Relaxed structures from a DFT study of Zn on Ga's site at the Ga core of the 90° Shockley partial in GaAs (F-43m)

They can include metastable forms and reference structures, such as a clean host or a free molecule. Learned potentials proposed many of the starting structures, and made any amorphous part.

The defect in the dipole's cell (As288Ga287Zn, net moment 1 μB), relaxed in r2SCAN:
576
Lattice="19.6274 -19.6999 0.0151 21.968 19.6999 -0.0305 0 0 16.0337" pbc="T T T"
As 20.438 -16.83 0.028
Ga 22.727 -16 0.028
As 15.678 -13.543 0.024
As 22.621 -13.544 0.017
Ga 17.997 -12.72 0.023
Ga 24.9 -12.683 0.007
As 10.98 -10.264 0.03
As 17.966 -10.258 0.013
Ga 13.312 -9.43 0.007
Ga 20.284 -9.441 0.008
As 20.319 -6.98 0.002
Ga 15.697 -6.163 0
Ga 29.481 -6.22 0.009
Ga 8.612 -6.108 0.026
As 29.517 -3.782 -0.008
As 36.208 -3.762 0.011
As 8.538 -3.643 0.029
Ga 3.825 -2.867 0.029
As 38.203 -0.433 -0.015
Ga 1.131 0.413 0.041
Ga 35.873 0.353 -0.012
Ga 14.364 0.656 0.012
As 35.44 2.812 0.018
As 7.64 2.882 -0.003
Ga 37.747 3.695 0.008
As 30.601 6.098 0.029
As 16.686 6.181 -0.007
As 23.581 6.165 -0.008
Ga 32.942 6.944 0.012
Ga 18.992 6.988 -0.011
Ga 25.916 6.977 -0.001
As 19.014 9.436 -0.002
As 25.951 9.44 0
Ga 14.427 10.224 0.019
Ga 21.316 10.265 -0.007
Ga 28.279 10.264 0.014
As 21.281 12.719 -0.005
As 28.26 12.732 0.002
Ga 16.676 13.498 -0.003
Ga 23.586 13.543 -0.006
As 23.486 15.998 -0.009
Ga 18.838 16.808 -0.006
As 3.481 -0.415 0.101
Ga 8.091 0.417 0.079
Ga 30.595 3.61 0.074
As 14.398 12.659 0.059
Ga 31.803 -3.005 0.161
As 32.287 -0.655 0.565
Zn 11.074 0.657 1.759
As 12.207 -3.596 1.877
As 28.748 -0.477 1.941
As 34.683 -0.522 1.917
Ga 24.324 0.426 1.921
As 16.983 -16.826 2.031
Ga 19.284 -15.994 2.031
As 19.17 -13.54 2.023
As 26.046 -13.503 1.996
Ga 14.469 -12.758 2.029
Ga 21.473 -12.72 2.018
As 14.465 -10.273 2.018
As 21.436 -10.264 2.01
As 28.301 -10.239 1.987
Ga 30.614 -9.493 1.996
Ga 9.815 -9.404 2.037
Ga 16.798 -9.445 2.019
Ga 23.735 -9.435 2.007
As 30.608 -7.07 1.997
As 16.837 -6.974 2.019
As 23.761 -6.983 2
As 9.822 -6.912 2.028
Ga 19.173 -6.161 2.007
Ga 26.063 -6.172 1.994
Ga 12.168 -6.078 1.959
As 5.046 -3.663 2.04
As 19.299 -3.698 2.007
As 26.152 -3.719 1.988
Ga 14.623 -2.872 1.961
Ga 21.638 -2.862 1.991
Ga 28.457 -2.933 1.995
Ga 35.106 -2.919 2.026
As 15.06 -0.421 2.037
As 21.963 -0.413 1.973
Ga 17.425 0.422 1.988
Ga 39.29 0.418 1.996
As 4.248 2.87 2.015
As 17.683 2.872 1.99
As 24.632 2.873 1.977
As 10.892 3.027 1.956
Ga 34.17 3.548 2.029
Ga 20.006 3.702 1.986
Ga 27.012 3.664 1.987
Ga 6.498 3.756 1.98
Ga 13.16 3.799 2.028
As 27.087 6.135 1.996
As 34.102 6.057 2.008
As 13.257 6.223 1.995
As 20.116 6.156 1.994
Ga 29.438 6.935 2.039
Ga 8.693 7.035 1.955
Ga 15.559 6.988 2.006
Ga 22.431 6.99 1.995
As 15.574 9.423 2.017
As 22.47 9.447 1.999
As 29.46 9.424 2.018
Ga 17.864 10.25 2.003
Ga 24.788 10.274 2.001
As 17.827 12.696 2.004
As 24.768 12.735 2.001
Ga 20.115 13.529 1.999
Ga 27.088 13.573 2.008
As 20.008 15.978 1.992
Ga 22.289 16.814 1.991
As 21.983 19.271 1.999
Ga 32.888 -6.256 2.099
Ga 7.369 -2.783 2.073
Ga 4.702 0.428 2.075
As 31.715 2.748 2.117
As 32.859 -3.83 2.184
As 7.114 -0.32 2.206
Ga 31.021 0.362 2.358
As 11.717 -0.416 3.798
Ga 27.631 0.401 3.899
Ga 35.832 0.4 3.894
As 20.444 -16.829 4.034
Ga 22.733 -15.999 4.036
As 15.684 -13.545 4.028
As 22.619 -13.547 4.023
Ga 18.002 -12.723 4.024
Ga 24.907 -12.72 4.015
As 10.979 -10.273 4.034
As 17.972 -10.263 4.018
As 24.863 -10.273 4.008
Ga 27.154 -9.465 3.997
Ga 13.303 -9.404 4.015
Ga 20.288 -9.444 4.013
As 20.323 -6.986 4.006
As 27.155 -7.035 3.998
As 13.319 -6.914 3.995
Ga 29.466 -6.323 3.998
Ga 22.635 -6.155 4.002
Ga 15.67 -6.119 4.015
Ga 8.668 -6.021 4.041
As 29.464 -3.912 3.981
As 36.241 -3.751 4.024
As 22.752 -3.7 3.993
As 15.758 -3.643 4.015
Ga 3.795 -2.876 4.03
Ga 18.141 -2.858 3.999
Ga 25.066 -2.875 3.988
Ga 11.165 -2.805 3.961
As 3.48 -0.419 4.024
As 18.461 -0.408 4.031
As 25.331 -0.423 3.966
As 38.19 -0.428 3.994
Ga 1.153 0.417 4.009
Ga 20.831 0.425 3.986
As 28.147 2.823 4.014
As 35.441 2.843 4.022
As 14.274 2.88 3.982
As 21.135 2.873 3.986
As 7.564 3.007 4.021
Ga 16.574 3.696 4.002
Ga 23.477 3.703 3.981
Ga 37.759 3.696 4
Ga 9.82 3.875 3.98
As 16.673 6.146 4.005
As 23.588 6.164 3.992
As 9.826 6.288 3.97
Ga 32.943 6.932 4.014
Ga 12.129 7.03 4
Ga 18.976 6.971 4
Ga 25.923 6.984 3.995
As 19.007 9.421 4.002
As 12.13 9.454 4.001
As 25.966 9.454 4.001
Ga 14.436 10.216 4.027
Ga 21.307 10.256 4.003
Ga 28.299 10.292 4.013
As 21.273 12.709 4.003
As 28.303 12.777 4.008
Ga 16.689 13.506 4.015
Ga 23.576 13.534 4.002
As 23.466 15.988 3.998
Ga 18.867 16.819 4
As 8.689 -3.514 4.052
Ga 13.982 0.433 4.074
Ga 30.582 3.59 4.112
As 30.598 6.083 4.067
As 14.421 12.643 4.059
Ga 31.682 -3.035 4.195
Ga 8.086 0.623 4.337
As 31.176 -0.633 4.706
Ga 10.295 0.608 5.443
As 28.871 -0.617 5.739
As 34.835 -0.463 5.931
As 10.924 2.947 5.928
As 16.973 -16.829 6.04
Ga 19.278 -16 6.039
As 19.166 -13.544 6.032
As 26.037 -13.497 6.039
Ga 14.51 -12.713 6.029
Ga 21.47 -12.725 6.028
As 21.432 -10.268 6.019
As 14.484 -10.244 6.015
As 28.3 -10.232 6.009
Ga 30.608 -9.47 6.022
Ga 9.815 -9.408 6.038
Ga 16.813 -9.431 6.017
Ga 23.731 -9.441 6.01
As 16.849 -6.967 6.004
As 23.754 -6.991 6.006
As 30.606 -7.042 6.025
As 9.824 -6.917 6.041
Ga 19.181 -6.155 6.005
Ga 26.058 -6.192 6.003
Ga 12.172 -6.081 6.027
As 4.999 -3.704 6.03
As 19.303 -3.697 5.991
As 26.131 -3.748 5.997
As 12.225 -3.598 6.035
Ga 28.434 -3.017 5.965
Ga 21.639 -2.863 5.993
Ga 35.094 -2.926 6.015
Ga 7.301 -2.818 6.035
As 21.951 -0.414 5.985
Ga 24.275 0.441 5.975
Ga 39.328 0.42 5.983
As 4.226 2.875 6.035
As 17.69 2.866 6.002
As 24.609 2.884 5.993
Ga 13.209 3.739 5.992
Ga 20.008 3.694 5.993
Ga 26.974 3.697 5.987
Ga 34.251 3.682 6.042
Ga 6.482 3.762 6.043
As 34.156 6.146 6.021
As 13.251 6.18 5.989
As 20.118 6.152 6.001
As 27.073 6.157 6.007
Ga 8.69 7.038 5.988
Ga 15.55 6.975 6.012
Ga 22.432 6.979 5.998
Ga 29.422 6.961 6.042
As 15.572 9.414 6.027
As 22.466 9.436 6.005
As 29.454 9.44 6.024
Ga 17.868 10.234 6.008
Ga 24.783 10.255 6.006
As 17.84 12.677 6.007
As 24.751 12.714 6.006
Ga 20.122 13.531 6.01
Ga 27.066 13.542 6.007
As 20.02 15.983 6.006
Ga 22.303 16.822 6.009
As 22.04 19.284 6.006
Ga 32.903 -6.272 6.076
As 32.875 -3.841 6.14
Ga 14.624 -2.793 6.051
As 6.752 -0.406 6.12
Ga 4.473 0.412 6.08
Ga 17.311 0.423 6.054
As 31.919 2.814 6.134
As 14.925 -0.339 6.177
Ga 32.587 0.429 6.403
As 10.172 -0.397 7.708
Ga 10.809 -2.787 7.932
As 25.487 -0.415 7.911
Ga 27.887 0.417 7.86
Ga 35.943 0.379 7.912
Ga 9.859 3.787 7.947
Ga 22.717 -15.996 8.048
As 15.682 -13.54 8.039
As 22.62 -13.538 8.036
Ga 18.002 -12.718 8.037
Ga 24.898 -12.673 8.028
As 10.979 -10.262 8.046
As 17.969 -10.256 8.025
As 24.874 -10.23 8.019
Ga 13.314 -9.433 8.025
Ga 20.287 -9.438 8.022
Ga 27.173 -9.415 8.009
As 13.356 -6.96 8.004
As 20.321 -6.978 8.013
As 27.197 -6.973 8.011
Ga 15.7 -6.151 8.013
Ga 22.637 -6.151 8.01
Ga 29.506 -6.192 8.023
Ga 8.593 -6.126 8.044
As 36.232 -3.786 8.008
As 8.501 -3.669 8.05
As 15.828 -3.692 7.999
As 22.757 -3.69 7.999
As 29.565 -3.737 8.011
Ga 18.184 -2.872 8.003
Ga 25.078 -2.857 7.991
As 18.533 -0.427 7.988
As 38.252 -0.434 7.998
Ga 20.849 0.427 7.981
As 35.452 2.819 8.034
As 7.623 2.881 8.018
As 21.138 2.875 8
As 28.183 2.856 7.967
As 14.358 3.005 8.003
Ga 23.471 3.712 7.998
Ga 37.764 3.701 8.023
Ga 16.638 3.763 8.005
As 30.601 6.099 8.041
As 9.832 6.22 7.972
As 16.709 6.195 8.012
As 23.579 6.165 8.008
Ga 32.94 6.948 8.023
Ga 12.128 6.996 7.99
Ga 19.003 7.002 8.008
Ga 25.912 6.975 8.014
As 12.131 9.423 7.997
As 19.022 9.446 8.016
As 25.946 9.435 8.016
Ga 14.428 10.218 8.032
Ga 21.321 10.267 8.012
Ga 28.273 10.255 8.029
As 21.283 12.719 8.015
As 28.245 12.719 8.019
Ga 16.691 13.476 8.007
Ga 23.586 13.541 8.015
As 23.481 15.994 8.015
Ga 18.858 16.801 8.01
As 20.433 -16.829 8.05
Ga 3.815 -2.871 8.052
As 3.472 -0.42 8.131
Ga 1.139 0.414 8.08
Ga 7.885 0.399 8.114
Ga 30.595 3.611 8.081
As 14.405 12.653 8.071
Ga 31.881 -3.011 8.202
Ga 13.871 0.625 8.258
As 32.442 -0.624 8.699
Ga 11.641 0.622 9.334
As 34.716 -0.611 9.784
As 12.241 -3.577 9.877
As 28.768 -0.47 9.929
Ga 24.332 0.43 9.929
As 10.966 2.942 9.926
As 19.169 -13.538 10.041
As 26.04 -13.503 10.015
Ga 14.471 -12.759 10.044
Ga 21.472 -12.717 10.037
As 14.467 -10.276 10.035
As 21.435 -10.26 10.026
As 28.298 -10.243 10.004
Ga 30.609 -9.497 10.011
Ga 16.8 -9.449 10.032
Ga 23.735 -9.429 10.024
As 30.603 -7.074 10.014
As 16.843 -6.98 10.026
As 23.763 -6.976 10.015
As 9.83 -6.905 10.041
Ga 19.177 -6.162 10.02
Ga 26.066 -6.161 10.01
Ga 12.177 -6.063 9.969
As 19.306 -3.7 10.013
As 26.158 -3.707 9.999
Ga 35.108 -3.028 10.029
Ga 21.642 -2.859 10.002
Ga 28.466 -2.927 10.008
Ga 14.678 -2.819 9.979
As 15.221 -0.407 10.02
As 21.98 -0.411 9.972
Ga 17.504 0.419 10.013
Ga 39.285 0.423 10.027
As 4.235 2.869 10.035
As 17.717 2.874 10.004
As 24.634 2.877 9.992
Ga 34.157 3.561 10.032
Ga 20.022 3.707 10.008
Ga 27.012 3.667 10.003
Ga 6.483 3.755 9.992
Ga 13.203 3.836 9.97
As 27.088 6.137 10.012
As 34.1 6.064 10.02
As 20.126 6.161 10.012
As 13.268 6.25 10.011
Ga 8.691 7.029 9.965
Ga 15.572 6.998 10.015
Ga 22.437 6.992 10.014
As 15.58 9.429 10.033
As 22.472 9.447 10.018
As 29.462 9.428 10.032
Ga 17.87 10.253 10.022
Ga 24.788 10.27 10.021
As 17.831 12.698 10.027
As 24.764 12.73 10.022
Ga 20.118 13.528 10.02
Ga 27.082 13.563 10.028
As 20.009 15.979 10.018
Ga 22.29 16.816 10.017
As 21.981 19.273 10.039
As 16.986 -16.823 10.052
Ga 19.288 -15.991 10.054
Ga 9.818 -9.398 10.053
Ga 32.891 -6.298 10.118
As 5.031 -3.676 10.061
Ga 7.348 -2.8 10.098
Ga 4.656 0.422 10.119
As 31.704 2.766 10.136
Ga 29.438 6.94 10.052
As 32.855 -3.873 10.228
As 7.031 -0.347 10.258
Ga 31.024 0.385 10.408
As 11.772 -0.36 11.651
Ga 11.196 -2.757 11.936
Ga 27.646 0.398 11.906
Ga 9.837 3.827 11.94
As 15.675 -13.553 12.046
As 22.616 -13.547 12.042
Ga 17.996 -12.728 12.043
Ga 24.903 -12.719 12.032
As 17.968 -10.267 12.034
As 24.859 -10.273 12.025
Ga 27.15 -9.465 12.011
Ga 13.304 -9.404 12.029
Ga 20.285 -9.446 12.03
As 20.322 -6.987 12.022
As 27.15 -7.035 12.013
As 13.325 -6.914 12.003
Ga 29.462 -6.329 12.017
Ga 22.634 -6.154 12.017
Ga 15.683 -6.136 12.025
As 29.453 -3.917 11.997
As 15.789 -3.669 12.016
As 22.751 -3.697 12.007
Ga 18.169 -2.867 12.016
Ga 25.066 -2.869 12
As 18.565 -0.423 12.029
As 25.339 -0.417 11.976
As 38.08 -0.432 11.965
Ga 14.062 0.422 11.975
Ga 20.901 0.426 12.009
Ga 35.688 0.401 11.953
As 28.147 2.825 12.03
As 35.414 2.849 12.026
As 14.29 2.883 11.952
As 21.152 2.877 12.008
As 7.57 2.992 12.018
Ga 16.585 3.7 11.996
Ga 23.489 3.708 12.003
Ga 37.752 3.688 12.015
As 16.681 6.15 12.017
As 23.595 6.168 12.012
As 9.836 6.252 11.958
Ga 32.941 6.934 12.033
Ga 12.126 7.032 12.007
Ga 18.982 6.975 12.014
Ga 25.93 6.987 12.015
As 19.009 9.425 12.022
As 12.125 9.453 12.018
As 25.971 9.456 12.019
Ga 14.436 10.204 12.044
Ga 21.31 10.258 12.022
Ga 28.304 10.297 12.03
As 21.274 12.711 12.025
As 28.312 12.782 12.024
Ga 16.684 13.496 12.039
Ga 23.577 13.535 12.023
As 23.466 15.988 12.022
Ga 18.847 16.817 12.015
As 20.445 -16.829 12.058
Ga 22.733 -15.999 12.057
As 10.981 -10.27 12.05
Ga 8.679 -6.01 12.052
As 36.225 -3.756 12.064
As 8.711 -3.5 12.059
Ga 3.796 -2.877 12.056
As 3.48 -0.42 12.086
Ga 1.148 0.416 12.055
Ga 30.571 3.611 12.133
As 30.593 6.097 12.082
As 14.419 12.628 12.085
Ga 31.668 -3.045 12.225
Ga 8.086 0.606 12.324
As 31.142 -0.64 12.699
Ga 10.34 0.641 13.328
As 28.854 -0.631 13.759
As 10.911 2.966 13.931
Ga 13.186 3.744 13.922
As 26.043 -13.501 14.049
Ga 14.506 -12.715 14.05
Ga 21.464 -12.728 14.047
As 21.426 -10.271 14.037
As 14.482 -10.245 14.032
As 28.3 -10.244 14.014
Ga 30.605 -9.477 14.04
Ga 16.812 -9.436 14.037
Ga 23.726 -9.445 14.027
As 30.596 -7.053 14.045
As 16.85 -6.974 14.024
As 23.747 -6.995 14.023
Ga 19.183 -6.161 14.026
Ga 26.05 -6.199 14.019
Ga 12.177 -6.073 14.027
As 26.113 -3.753 14.011
As 5.02 -3.696 14.047
As 19.312 -3.702 14.016
As 12.23 -3.585 14.025
Ga 28.415 -3.033 13.984
Ga 14.644 -2.875 14.049
Ga 21.649 -2.864 14.015
Ga 7.331 -2.816 14.049
As 34.749 -0.463 14
As 15.061 -0.421 14.027
As 21.976 -0.416 14.023
Ga 17.438 0.425 14.021
Ga 24.299 0.439 14.004
Ga 39.243 0.412 13.99
As 17.689 2.874 14.011
As 24.617 2.883 14.016
Ga 20.016 3.7 14.012
Ga 26.98 3.695 14.01
Ga 6.504 3.759 14.048
As 34.152 6.142 14.037
As 13.251 6.183 13.998
As 20.12 6.155 14.018
As 27.077 6.157 14.027
Ga 8.696 7.025 13.977
Ga 15.55 6.974 14.018
Ga 22.437 6.982 14.016
As 15.571 9.412 14.048
As 22.47 9.439 14.023
As 29.458 9.445 14.042
Ga 17.864 10.238 14.026
Ga 24.788 10.26 14.024
As 17.832 12.683 14.035
As 24.759 12.719 14.023
Ga 20.114 13.536 14.026
Ga 27.077 13.548 14.023
As 20.006 15.991 14.024
Ga 22.29 16.825 14.024
As 21.98 19.283 14.014
As 16.96 -16.831 14.055
Ga 19.271 -16.005 14.057
As 19.159 -13.548 14.051
Ga 9.819 -9.404 14.055
As 9.831 -6.91 14.053
Ga 32.892 -6.281 14.095
Ga 35.058 -2.92 14.052
Ga 4.535 0.419 14.119
As 31.897 2.829 14.142
As 4.245 2.876 14.05
Ga 34.233 3.676 14.067
Ga 29.424 6.967 14.065
As 32.849 -3.857 14.166
As 6.84 -0.399 14.176
Ga 32.467 0.431 14.426
As 10.514 -0.316 15.675
Ga 10.849 -2.747 15.942
As 25.495 -0.421 15.942
Ga 27.896 0.41 15.894
As 24.868 -10.242 16.034
Ga 27.167 -9.437 16.02
As 13.349 -6.954 16.017
As 27.179 -6.998 16.025
Ga 22.636 -6.155 16.03
As 15.827 -3.701 16.028
As 22.757 -3.694 16.023
Ga 18.187 -2.879 16.024
Ga 25.078 -2.862 16.015
As 18.522 -0.43 16.025
Ga 20.852 0.425 16.013
As 21.134 2.873 16.019
As 28.186 2.851 15.989
As 14.265 3.037 16.008
Ga 16.617 3.745 16.017
Ga 23.473 3.711 16.018
Ga 9.852 3.826 15.96
As 9.83 6.247 15.979
Ga 12.132 6.994 16.006
As 12.134 9.421 16.016
